Relaxed crystal structures

KClO4 (P21/m), relaxed in PBE:
{"group": "P2_1/m", "cell": {"a": 5.111, "b": 5.64, "c": 7.506, "beta": 111.95}, "sites": [["K", "2e", 0.3542, 0.25, 0.2446], ["Cl", "2e", 0.1472, 0.25, 0.7289], ["O", "2e", 0.8836, 0.25, 0.5624], ["O", "2e", 0.3879, 0.25, 0.6667], ["O", "4f", 0.1628, 0.0379, 0.8463]]}
